Relaxed structures from a DFT study of the Σ21 (111) twist grain boundary in fluorite CoSi2

They can include metastable forms and reference structures, such as a clean host or a free molecule. Learned potentials proposed many of the starting structures, and made any amorphous part.

One form of the boundary (56 Co and 112 Si atoms), relaxed in r2SCAN:
168
Lattice="8.6122 4.9722 0.0031 -8.6122 4.9722 0.0085 -1.1082 2.1641 24.4699" pbc="T T T"
Si -2.05 4.235 0.738
Si 4.074 6.412 0.727
Si 0.405 7.097 0.717
Si -3.282 7.822 0.729
Si -0.808 0.721 0.757
Si 1.652 3.557 0.793
Si -5.722 4.966 0.774
Co 5.727 5.012 1.505
Co -1.648 6.361 1.504
Co 0.845 9.22 1.537
Co 3.317 2.12 1.567
Co -0.402 2.833 1.597
Co -4.104 3.552 1.605
Co 2.021 5.708 1.58
Si -1.243 8.525 2.136
Si 1.267 1.409 2.302
Si -2.455 2.148 2.346
Si 3.684 4.281 2.26
Si -0.011 4.96 2.346
Si -3.67 5.679 2.359
Si 2.455 7.805 2.371
Si -4.114 3.561 3.848
Si 5.705 5.056 3.762
Si -1.66 6.393 3.754
Si 0.873 9.223 3.8
Si -0.363 2.822 3.858
Si 1.985 5.69 3.859
Si -5.24 7.1 3.853
Co -1.25 8.579 4.326
Co 1.352 1.377 4.611
Co 3.658 4.299 4.563
Co -2.54 2.153 4.759
Co -0.023 4.909 4.787
Co 2.368 7.805 4.831
Co -3.537 5.746 4.862
Si 7.86 5.678 5.047
Si 0.199 7.088 5.136
Si -3.233 8.061 5.235
Si 1.722 3.475 5.345
Si -2.011 4.183 5.308
Si -5.589 4.942 5.265
Si 4.011 6.382 5.262
Si -3.781 3.164 6.921
Si 3.578 4.545 6.886
Si -0.082 4.015 6.966
Si -6.534 6.149 7.003
Si -2.648 6.639 6.967
Si 1.209 7.673 7.09
Si 7.21 5.293 7.188
Co -4.372 5.266 7.367
Co -0.492 6.149 7.393
Co 3.211 6.776 7.435
Co -1.758 2.601 7.462
Co -3.04 8.783 7.626
Co 1.896 3.277 7.668
Co 0.634 9.664 7.912
Si -2.196 4.67 8.374
Si 1.533 5.425 8.367
Si 5.185 6.022 8.373
Si -4.699 7.413 8.399
Si -0.98 8.148 8.443
Si 0.213 1.883 8.467
Si -5.874 3.962 8.466
Si -1.799 2.531 9.881
Si -4.262 5.346 9.875
Si -0.532 6.064 9.853
Si 3.162 6.791 9.876
Si -3.026 8.87 9.945
Si 1.898 3.242 9.969
Si 0.662 9.623 10.101
Co -2.198 4.667 10.612
Co 1.513 5.401 10.643
Co 5.198 6.067 10.635
Co 0.237 1.838 10.721
Co -4.672 7.456 10.69
Co -0.974 8.145 10.713
Co 2.74 8.903 10.71
Si -3.823 3.228 11.463
Si -0.143 3.984 11.458
Si 3.552 4.645 11.461
Si -6.311 6.069 11.518
Si -2.627 6.761 11.508
Si 1.093 7.485 11.529
Si -1.387 10.309 11.468
Si -2.209 4.652 12.938
Si 5.195 6.068 12.949
Si 0.271 1.828 12.999
Si 1.511 5.376 12.959
Si -4.668 7.492 13.006
Si -0.972 8.153 13.009
Si 2.707 8.909 13.004
Co -1.353 10.299 13.746
Co -3.856 3.234 13.757
Co -0.142 3.992 13.754
Co 3.556 4.681 13.777
Co -6.314 6.071 13.832
Co -2.629 6.736 13.824
Co 1.082 7.471 13.855
Si -1.778 2.514 14.366
Si 1.91 3.267 14.522
Si -3.014 8.895 14.498
Si -4.278 5.346 14.591
Si -0.584 6.074 14.614
Si 3.146 6.791 14.592
Si 0.683 9.606 14.586
Si -0.136 3.99 16.024
Si 4.758 8.175 16.001
Si -1.329 10.254 16
Si 3.583 4.725 16.068
Si -6.301 6.115 16.094
Si -2.649 6.712 16.1
Si 1.08 7.467 16.093
Co -1.75 2.473 16.554
Co 1.924 3.354 16.841
Co -3.012 8.861 16.799
Co -4.327 5.361 17.032
Co 0.642 9.536 17.005
Co -0.624 5.988 17.074
Co 3.256 6.872 17.1
Si -8.326 6.844 17.279
Si -2.325 4.464 17.377
Si 1.532 5.498 17.5
Si 5.418 5.988 17.464
Si -1.034 8.122 17.501
Si 2.665 8.973 17.546
Si -4.694 7.592 17.581
Si -2.838 8.663 19.122
Si 2.117 4.077 19.232
Si -5.127 5.755 19.205
Si 4.473 7.195 19.202
Si 0.895 7.954 19.159
Si -1.315 5.049 19.331
Si -8.976 6.459 19.42
Co -3.484 4.332 19.636
Co 2.421 6.391 19.605
Co -1.093 7.229 19.68
Co 1.424 9.984 19.708
Co -4.774 7.838 19.904
Co -2.468 10.76 19.856
Co 0.134 3.558 20.14
Si 4.124 5.037 20.614
Si -3.101 6.448 20.608
Si 2.998 8.576 20.619
Si -0.753 9.315 20.609
Si -1.989 2.914 20.666
Si 0.544 5.745 20.713
Si -6.821 7.081 20.705
Si -3.571 4.333 22.096
Si 2.554 6.458 22.108
Si -1.105 7.177 22.121
Si 1.339 9.989 22.121
Si -4.8 7.856 22.207
Si -2.383 10.728 22.165
Si 0.127 3.612 22.331
Co -1.961 2.917 22.93
Co 4.179 5.045 22.892
Co -3.137 6.429 22.887
Co 2.988 8.586 22.862
Co -0.714 9.304 22.87
Co 0.532 5.776 22.963
Co -6.843 7.125 22.962
Si 2.166 4.315 23.737
Si -5.19 5.725 23.74
Si 4.606 7.171 23.693
Si 0.935 7.902 23.729
Si -2.768 8.581 23.673
Si -0.308 11.417 23.71
Si -1.521 5.04 23.75

One form of the boundary (63 Co and 126 Si atoms), relaxed in r2SCAN:
189
Lattice="8.6122 4.9722 -0.0003 -8.6122 4.9722 -0.0008 2.1193 -2.0128 27.5293" pbc="T T T"
Si -5.106 3.202 0.711
Si 4.673 4.637 0.749
Si 1.026 5.328 0.748
Si -2.654 6.044 0.713
Si -0.186 8.89 0.716
Si 2.266 1.753 0.808
Si -1.458 2.459 0.772
Co -1.03 4.582 1.538
Co 1.476 7.464 1.523
Co -2.267 8.213 1.479
Co 0.197 1.051 1.602
Co 2.624 3.908 1.599
Co -4.661 5.309 1.566
Co 5.096 6.752 1.62
Si -0.617 6.76 2.111
Si 4.306 2.495 2.263
Si -6.723 4.615 2.299
Si 6.757 5.345 2.349
Si 0.594 3.171 2.368
Si -3.056 3.898 2.376
Si 3.057 6.019 2.379
Si 6.32 3.273 3.744
Si -1.055 4.605 3.777
Si 1.492 7.448 3.791
Si 0.245 1.037 3.868
Si 2.592 3.907 3.874
Si -4.622 5.325 3.851
Si 5.106 6.752 3.862
Co -0.632 6.799 4.292
Co 4.278 2.523 4.568
Co -6.643 4.575 4.619
Co 0.579 3.13 4.805
Co 6.684 5.331 4.771
Co 2.973 6.028 4.847
Co -2.929 3.962 4.886
Si -0.132 8.848 5.046
Si 0.803 5.315 5.136
Si -2.604 6.284 5.226
Si -1.407 2.391 5.324
Si -4.982 3.165 5.277
Si 4.616 4.607 5.271
Si 2.331 1.703 5.353
Si 4.172 2.785 6.888
Si 5.415 6.387 6.94
Si 0.512 2.258 6.977
Si -5.931 4.408 6.992
Si -2.052 4.885 6.979
Si 1.802 5.911 7.092
Si -0.829 8.534 7.184
Co -3.781 3.514 7.381
Co 0.104 4.394 7.418
Co 3.803 5.018 7.448
Co -1.177 0.858 7.486
Co -2.443 7.036 7.628
Co 2.49 1.523 7.676
Co 1.223 7.921 7.872
Si -1.601 2.924 8.39
Si 2.126 3.667 8.376
Si 5.772 4.27 8.386
Si -4.102 5.663 8.392
Si -0.385 6.406 8.441
Si 0.804 0.13 8.467
Si 3.322 7.183 8.466
Si -1.21 0.784 9.895
Si -3.666 3.595 9.874
Si 0.06 4.323 9.866
Si 3.751 5.035 9.883
Si -2.434 7.126 9.942
Si 2.49 1.488 9.971
Si 1.26 7.879 10.073
Co -1.605 2.923 10.631
Co 5.785 4.317 10.647
Co 0.824 0.086 10.722
Co 2.1 3.643 10.652
Co -4.073 5.704 10.671
Co -0.38 6.415 10.708
Co 3.342 7.149 10.709
Si 4.143 2.888 11.446
Si 0.444 2.229 11.458
Si 7.813 3.597 11.477
Si -5.717 4.32 11.482
Si -2.028 5.022 11.49
Si 1.685 5.738 11.488
Si 5.392 6.449 11.466
Si 0.852 0.064 13.011
Si -1.612 2.905 12.972
Si 2.093 3.61 12.976
Si 5.782 4.323 12.976
Si -4.067 5.738 12.988
Si -0.379 6.44 13.015
Si 3.315 7.157 13.015
Co 0.443 2.203 13.749
Co 4.146 2.902 13.741
Co 7.827 3.606 13.764
Co -5.707 4.323 13.765
Co -2.026 5.026 13.788
Co 1.677 5.726 13.78
Co 5.366 6.45 13.764
Si -1.195 0.771 14.514
Si 2.499 1.489 14.514
Si 6.187 2.191 14.541
Si 1.268 7.865 14.518
Si -3.662 3.606 14.553
Si 0.027 4.319 14.553
Si 3.732 5.024 14.557
Si 0.435 2.191 16.041
Si 4.148 2.907 16.039
Si 7.837 3.609 16.047
Si -3.272 1.48 16.063
Si -5.693 4.332 16.052
Si -2.023 5.041 16.083
Si 1.676 5.7 16.071
Co -1.222 0.78 16.82
Co 2.5 1.514 16.821
Co 1.296 7.843 16.807
Co 6.193 2.225 16.858
Co -3.665 3.611 16.882
Co 0.02 4.285 16.877
Co 3.725 5.006 16.898
Si 0.86 0.05 17.456
Si 4.554 0.803 17.587
Si -1.631 2.893 17.646
Si -0.37 6.441 17.558
Si 3.33 7.145 17.634
Si 2.06 3.606 17.663
Si 5.786 4.333 17.655
Si -1.202 0.745 19.062
Si 2.505 1.523 19.088
Si 6.222 2.266 19.137
Si -3.652 3.659 19.143
Si 3.721 5.004 19.139
Si 1.316 7.798 19.062
Si -0.006 4.261 19.153
Co 0.897 0.007 19.657
Co 4.563 0.893 19.901
Co -0.37 6.406 19.853
Co 3.297 7.071 20.043
Co -1.683 2.911 20.081
Co 2.016 3.535 20.111
Co 5.901 4.415 20.148
Si 2.949 -0.605 20.345
Si 0.318 2.018 20.437
Si 4.172 3.044 20.55
Si 8.051 3.521 20.537
Si -3.295 1.542 20.589
Si -2.052 5.144 20.641
Si 1.608 5.67 20.552
Si 3.527 5.538 22.205
Si -0.211 6.226 22.176
Si 4.724 1.644 22.302
Si -2.496 3.322 22.258
Si 7.102 4.764 22.252
Si 1.317 2.614 22.393
Si 2.251 -0.92 22.483
Co 5.049 3.967 22.643
Co -0.853 1.901 22.682
Co 1.541 4.799 22.724
Co -4.564 2.598 22.758
Co 8.763 3.354 22.91
Co -2.158 5.405 22.961
Co 2.752 1.129 23.237
Si 0.628 0.48 23.738
Si -2.986 1.176 23.667
Si 6.742 2.604 23.678
Si -0.472 4.022 23.655
Si 1.875 6.892 23.661
Si 3.175 3.323 23.752
Si -4.2 4.655 23.785
Si -0.937 1.91 25.15
Si -4.637 2.583 25.18
Si 8.843 3.314 25.23
Si 5.176 4.031 25.153
Si 1.526 4.757 25.161
Si -2.186 5.433 25.266
Si 2.737 1.169 25.418
Co -2.976 1.177 25.909
Co -0.504 4.02 25.93
Co 1.923 6.877 25.927
Co 0.644 0.464 26.006
Co 6.781 2.62 25.963
Co 3.15 3.347 25.991
Co 4.387 -0.284 26.05
Si -0.146 6.176 26.721
Si 2.306 -0.962 26.813
Si 4.774 1.884 26.816
Si 1.094 2.6 26.781
Si -2.553 3.292 26.78
Si 7.226 4.726 26.818
Si 3.578 5.47 26.757

One form of the boundary (63 Co and 126 Si atoms), relaxed in r2SCAN:
189
Lattice="8.6122 4.9722 -0.0017 -8.6122 4.9722 0.0019 -1.6373 -1.4495 27.6499" pbc="T T T"
Co -2.478 2.145 0.046
Co 3.687 4.239 0.046
Co 0 4.972 0
Co -1.209 8.532 0.046
Si -5.741 4.972 0.671
Si -0.824 0.728 0.803
Si 1.626 3.536 0.77
Si -2.057 4.282 0.768
Si 4.088 6.381 0.803
Si 0.431 7.099 0.769
Si -3.263 7.808 0.804
Si 1.216 1.427 2.248
Si -3.678 5.693 2.249
Si 2.463 7.8 2.249
Si -2.492 2.13 2.328
Si 3.707 4.234 2.328
Si 0 4.972 2.299
Si -1.216 8.551 2.329
Co -5.74 4.975 2.933
Co -0.818 0.763 3.135
Co 1.641 3.521 3.092
Co -2.077 4.277 3.09
Co 4.054 6.367 3.134
Co 0.436 7.119 3.09
Co -3.236 7.786 3.136
Si 3.324 2.13 3.833
Si -4.125 3.517 3.829
Si -7.809 4.301 3.829
Si 5.742 4.972 3.827
Si -0.424 2.888 3.879
Si 2.015 5.648 3.878
Si -1.593 6.381 3.88
Si -5.74 4.975 5.059
Si 1.681 3.515 5.324
Si -2.102 4.241 5.322
Si 0.417 7.16 5.323
Si -0.814 0.871 5.424
Si 3.957 6.317 5.423
Si -3.142 7.727 5.427
Co 5.743 4.972 6.117
Co 3.413 1.956 6.216
Co -4.319 3.523 6.201
Co -7.703 4.462 6.203
Co -0.492 3.091 6.33
Co 1.868 5.487 6.326
Co -1.383 6.336 6.329
Si 1.172 1.753 6.82
Si -2.632 2.111 6.841
Si 3.786 4.132 6.832
Si -3.371 5.559 6.821
Si 2.197 7.594 6.822
Si -1.157 8.681 6.847
Si -5.743 4.964 7.384
Si -1.516 3.562 8.415
Si 1.963 4.366 8.409
Si 5.741 4.966 8.449
Si -0.471 6.98 8.42
Si 0.838 0.509 8.755
Si -5.179 2.947 8.761
Si -4.283 6.46 8.757
Co 0.491 2.76 8.936
Co -2.167 5.641 8.941
Co 1.655 6.501 8.952
Co -3.161 2.163 9.15
Co 3.996 3.628 9.125
Co -0.847 9.105 9.16
Co -5.744 4.964 9.582
Si -0.012 4.966 9.885
Si 3.705 5.721 9.945
Si -2.518 7.8 9.945
Si -1.198 1.377 9.96
Si 2.406 2.197 10.068
Si -7.419 3.473 10.101
Si -3.61 4.257 10.089
Si 0.401 2.835 11.442
Si -2.064 5.685 11.442
Si -3.243 2.122 11.51
Si 4.071 3.567 11.491
Si 1.636 6.377 11.451
Si -0.825 9.199 11.52
Si -5.739 4.942 11.78
Co -1.189 1.411 12.243
Co -0.026 4.966 12.162
Co 3.682 5.7 12.217
Co -2.493 7.795 12.216
Co 2.437 2.15 12.309
Co -3.638 4.233 12.34
Co -7.406 3.495 12.357
Si 2.02 4.286 13.027
Si 5.747 4.975 13.007
Si 0.814 0.689 13.118
Si -5.317 2.814 13.116
Si -1.609 3.526 13.123
Si -4.096 6.386 13.064
Si -0.451 7.07 13.082
Si -0.034 4.969 14.526
Si 3.674 5.681 14.533
Si -2.457 7.807 14.532
Si -1.192 1.425 14.567
Si 2.452 2.109 14.585
Si -7.39 3.52 14.643
Si -3.663 4.209 14.622
Co 1.995 4.263 15.31
Co 5.763 5 15.293
Co -4.08 6.345 15.341
Co 0.85 0.7 15.433
Co -5.325 2.795 15.432
Co -0.455 7.084 15.406
Co -1.617 3.53 15.488
Si 4.095 3.553 15.87
Si -0.818 -0.704 16.13
Si 1.599 6.374 16.14
Si -3.279 2.118 16.198
Si 0.421 2.81 16.207
Si -5.714 4.929 16.159
Si -2.044 5.661 16.208
Si 5.776 5.023 17.549
Si 1.967 4.239 17.561
Si -4.049 6.299 17.581
Si 0.875 0.695 17.704
Si -5.348 2.775 17.704
Si -0.445 7.119 17.689
Si -1.631 3.529 17.765
Co 4.101 3.532 18.068
Co -0.796 -0.61 18.49
Co -5.639 4.867 18.524
Co 1.518 6.332 18.5
Co -3.298 1.994 18.698
Co 0.524 2.855 18.709
Co -2.134 5.735 18.714
Si 2.64 2.035 18.892
Si 3.536 5.548 18.889
Si -2.482 7.987 18.895
Si -1.172 1.516 19.23
Si -7.384 3.53 19.2
Si -3.606 4.129 19.241
Si -0.127 4.933 19.235
Si 4.1 3.531 20.265
Si -0.486 -0.185 20.803
Si -3.84 0.902 20.828
Si 1.728 2.936 20.828
Si -5.43 4.363 20.817
Si 0.989 6.384 20.808
Si -2.815 6.742 20.829
Co -0.261 2.159 21.321
Co -3.511 3.009 21.323
Co -1.151 5.404 21.32
Co 6.06 4.033 21.447
Co 2.676 4.972 21.449
Co -5.056 6.539 21.434
Co -7.386 3.524 21.533
Si 1.499 0.769 22.222
Si -5.6 2.178 22.227
Si -0.829 7.624 22.225
Si -2.06 1.336 22.327
Si 0.459 4.254 22.327
Si -3.324 4.98 22.326
Si 4.097 3.52 22.59
Si -0.05 2.115 23.77
Si -3.658 2.847 23.771
Si -7.385 3.523 23.822
Si 6.166 4.195 23.82
Si 2.482 4.979 23.821
Si -1.219 5.607 23.77
Si -4.968 6.366 23.816
Co 1.593 0.709 24.513
Co -5.697 2.128 24.515
Co -0.825 7.733 24.515
Co -2.079 1.376 24.56
Co 0.434 4.219 24.56
Co -3.284 4.975 24.558
Co 4.097 3.52 24.717
Si -0.427 -0.056 25.321
Si -5.35 4.261 25.321
Si 0.849 6.365 25.321
Si -4.106 0.696 25.4
Si 2.035 2.802 25.4
Si -1.643 3.523 25.35
Si -2.859 7.069 25.401
Si 1.62 0.687 26.846
Si -5.731 2.115 26.847
Si -0.819 7.768 26.847
Si -2.074 1.397 26.881
Si 0.414 4.213 26.881
Si -3.269 4.96 26.88
Si 4.098 3.523 26.979
Co -0.434 -0.036 27.604
Co -5.331 4.256 27.604
Co 0.835 6.351 27.604

One form of the boundary (56 Co and 112 Si atoms), relaxed in r2SCAN:
168
Lattice="8.6122 4.9722 0.0009 -8.6122 4.9722 -0.0033 0.8053 -2.8346 24.6138" pbc="T T T"
Si -1.42 2.492 0.709
Si 4.704 4.621 0.686
Si -2.678 6.024 0.738
Si -0.206 8.868 0.743
Si 2.275 1.779 0.774
Si -5.133 3.201 0.773
Si 1.028 5.334 0.764
Co 0.218 1.063 1.537
Co 5.134 6.752 1.512
Co -2.279 8.16 1.512
Co 2.685 3.921 1.584
Co -1.029 4.603 1.565
Co -4.713 5.323 1.642
Co 1.422 7.47 1.605
Si 6.767 5.323 2.219
Si 0.642 3.216 2.315
Si -3.063 3.921 2.348
Si 3.057 6.057 2.319
Si -0.624 6.72 2.311
Si 4.283 2.483 2.354
Si -6.752 4.602 2.366
Si 0.3 1.072 3.727
Si -3.526 1.845 3.71
Si -2.298 8.092 3.711
Si 2.675 3.926 3.879
Si -1.012 4.605 3.865
Si -4.713 5.327 3.895
Si 1.42 7.457 3.889
Co 0.611 3.154 4.677
Co 3.13 6.06 4.685
Co -0.658 6.778 4.671
Co 4.399 2.567 4.817
Co -3.047 3.784 4.805
Co -6.878 4.659 4.826
Si -1.436 2.053 5.015
Si 8.039 4.122 5.016
Si 5.097 4.831 5.016
Si 2.354 1.829 5.333
Si -5.213 3.257 5.333
Si -2.671 5.926 5.328
Si 1.026 5.332 5.368
Co 6.771 5.326 6.498
Si 1.261 3.231 6.977
Si -0.908 6.168 6.971
Si 2.713 6.58 6.976
Si 0.333 -0.272 7.073
Si -2.386 2.552 7.072
Si 5.133 3.749 7.066
Si -4.718 5.324 7.087
Co 3.378 2.417 7.443
Co -6.249 3.844 7.444
Co -2.667 4.74 7.438
Co 7.249 3.246 7.744
Co 1.021 5.324 7.698
Co 4.719 5.944 7.726
Co -0.286 1.814 7.754
Si 1.808 1.084 8.481
Si -4.304 3.153 8.466
Si -0.672 3.953 8.468
Si 3.061 4.539 8.452
Si -3.039 6.766 8.475
Si 0.68 7.482 8.454
Si -1.851 0.355 8.698
Si 3.475 2.457 9.93
Si -6.339 3.906 9.925
Si -2.673 4.636 9.931
Si -0.214 1.804 10.05
Si 7.193 3.191 10.039
Si 1.025 5.325 10.004
Si 4.692 6.019 10.026
Co 1.849 1.043 10.733
Co 5.521 1.774 10.719
Co -4.298 3.213 10.707
Co 3.076 4.565 10.725
Co 0.641 7.476 10.73
Co -0.643 3.934 10.755
Co -1.859 0.362 10.859
Si 1.42 3.186 11.55
Si 2.68 6.728 11.485
Si 0.21 -0.36 11.579
Si -2.268 2.511 11.584
Si 5.114 3.885 11.594
Si -4.714 5.329 11.577
Si -1.027 6.062 11.563
Si 5.525 1.775 13.036
Si -4.302 3.219 13.019
Si 3.08 4.593 13.029
Si 0.602 7.464 13.034
Si -1.869 0.376 13.128
Si 1.839 1.042 13.05
Si -0.608 3.918 13.063
Co 2.67 6.742 13.754
Co 0.17 -0.372 13.883
Co -2.265 2.539 13.888
Co 1.455 3.17 13.858
Co 5.109 3.891 13.906
Co -4.71 5.33 13.894
Co -1.037 6.061 13.88
Si -3.881 1.085 14.587
Si -0.214 1.779 14.609
Si -6.381 3.913 14.574
Si 1.026 5.3 14.563
Si 3.485 2.468 14.682
Si 7.15 3.198 14.688
Si -2.664 4.647 14.683
Si 2.662 6.749 15.915
Si 3.851 0.338 16.138
Si 1.483 3.151 16.145
Si 5.115 3.951 16.147
Si -0.996 6.02 16.132
Si 0.131 -0.378 16.158
Si -2.25 2.565 16.161
Co -3.908 1.16 16.887
Co -0.21 1.78 16.915
Co -6.437 3.858 16.869
Co 1.097 5.29 16.859
Co 3.479 2.364 17.175
Co 7.06 3.26 17.169
Co -2.566 4.687 17.17
Si 5.529 1.78 17.526
Si -4.322 3.355 17.547
Si 3.197 4.552 17.541
Si 0.478 7.376 17.54
Si -1.902 0.524 17.637
Si 1.72 0.936 17.642
Si -0.45 3.873 17.636
Co -5.96 1.778 18.115
Si -0.214 1.772 19.245
Si 3.483 1.179 19.285
Si 6.024 3.847 19.28
Si -1.542 5.275 19.28
Si -4.286 2.273 19.597
Si -7.227 2.982 19.597
Si 2.247 5.051 19.598
Co 7.689 2.445 19.787
Co 3.858 3.32 19.808
Co -3.588 4.537 19.796
Co 1.47 0.326 19.942
Co -2.319 1.044 19.928
Co 0.2 3.95 19.936
Si -0.609 -0.353 20.724
Si 5.524 1.777 20.718
Si 1.824 2.499 20.748
Si -1.863 3.178 20.734
Si 3.109 -0.988 20.902
Si 4.337 5.259 20.903
Si 0.512 6.032 20.886
Si 7.564 2.502 22.247
Si 1.436 0.384 22.302
Si -2.245 1.047 22.294
Si 3.874 3.183 22.265
Si 0.169 3.888 22.298
Si -3.472 4.621 22.259
Si -5.956 1.781 22.394
Co -0.611 -0.366 23.008
Co 5.524 1.781 22.971
Co 1.84 2.501 23.048
Co -1.874 3.183 23.029
Co 3.091 -1.056 23.101
Co -4.323 0.352 23.101
Co 0.593 6.041 23.076
Si -0.217 1.77 23.849
Si 5.944 3.903 23.84
Si -1.464 5.325 23.839
Si 1.017 -1.764 23.87
Si 3.489 1.08 23.874
Si -3.892 2.483 23.927
Si 2.232 4.612 23.904
